Relaxed point defects in MnFe3Al4 (P4/mmm)

Each is one defect in a periodic cell, named by the atoms that it adds and removes. Nearby atoms may have rearranged, and its site needn't be the most stable one. Unless it was free, the lattice is the bulk crystal's, which may come from another functional.

One Fe vacancy (Al48Fe35Mn12, net moment 3.8 μB), relaxed in r2SCAN:
95
Lattice="0 -7.9493 14.8614 5.2996 0 -14.8614 0 0 29.7227" pbc="T T T"
Al 3.971 -1.327 -5.648
Fe 2.664 0 -3.758
Al 3.974 -3.971 -1.886
Al 3.98 -1.32 -1.897
Mn 2.65 -2.646 0
Mn 2.65 0 0
Al 3.98 -6.629 1.897
Al 3.974 -3.978 1.886
Al 1.32 -1.32 1.897
Al 3.971 -1.326 1.887
Fe 2.657 -5.301 3.744
Fe 2.643 -2.648 3.744
Fe 0 0 3.816
Fe 2.635 0 3.758
Al 3.971 -6.622 5.648
Al 1.329 -3.984 5.583
Al 3.97 -3.965 5.583
Al 1.328 -1.327 5.648
Al 3.979 -1.327 5.564
Fe 2.629 -5.295 7.431
Fe 0 -2.715 7.431
Fe 2.67 -2.654 7.431
Fe 2.719 0 7.431
Al 3.971 -6.622 9.214
Al 1.328 -1.327 9.214
Al 1.32 -6.623 9.298
Al 1.329 -3.984 9.279
Al 3.97 -3.965 9.279
Al 3.979 -1.327 9.298
Fe 0 0 11.046
Fe 0 -5.29 11.129
Fe 2.657 -5.301 11.117
Fe 0 -2.64 11.097
Fe 2.643 -2.648 11.117
Fe 2.635 0 11.104
Al 1.328 -6.623 12.974
Al 3.98 -6.629 12.964
Al 1.326 -3.971 12.975
Al 3.974 -3.978 12.975
Al 1.32 -1.32 12.964
Al 3.971 -1.326 12.974
Mn 0 -5.3 14.857
Mn 2.65 -5.303 14.861
Mn 0 -2.649 14.865
Mn 2.65 -2.646 14.861
Mn 0 0 14.87
Mn 2.65 0 14.861
Al 3.971 -6.623 16.749
Al 1.326 -3.978 16.747
Al 3.974 -3.971 16.747
Al 1.328 -1.326 16.749
Al 1.32 -6.629 16.759
Al 3.98 -1.32 16.759
Fe 0 -5.309 18.626
Fe 2.643 -5.301 18.606
Fe 0 -2.66 18.594
Fe 2.657 -2.648 18.606
Fe 0 0 18.589
Fe 2.664 0 18.619
Al 3.979 -6.623 20.425
Al 1.329 -3.965 20.444
Al 3.97 -3.984 20.444
Al 1.32 -1.327 20.425
Al 1.328 -6.622 20.509
Al 3.971 -1.327 20.509
Fe 2.67 -5.295 22.292
Fe 0 -5.234 22.292
Fe 2.629 -2.654 22.292
Fe 0 -2.592 22.292
Fe 0 0 22.292
Fe 2.581 0 22.292
Al 1.328 -6.622 24.075
Al 1.329 -3.965 24.14
Al 3.97 -3.984 24.14
Al 3.979 -6.623 24.159
Al 1.32 -1.327 24.159
Fe 0 -5.309 25.959
Fe 2.643 -5.301 25.978
Fe 0 -2.66 25.99
Fe 2.657 -2.648 25.978
Fe 0 0 25.995
Al 1.32 -6.629 27.826
Al 3.971 -6.623 27.835
Al 1.326 -3.978 27.837
Al 1.328 -1.326 27.835
Mn 0 -5.3 29.727
Mn 2.65 -5.303 29.723
Mn 0 -2.649 29.719
Mn 0 0 29.714
Al 1.328 -6.623 31.61
Al 1.326 -3.971 31.609
Fe 0 -5.29 33.455
Fe 0 -2.64 33.487
Al 1.32 -6.623 35.286
Fe 0 -5.357 37.153
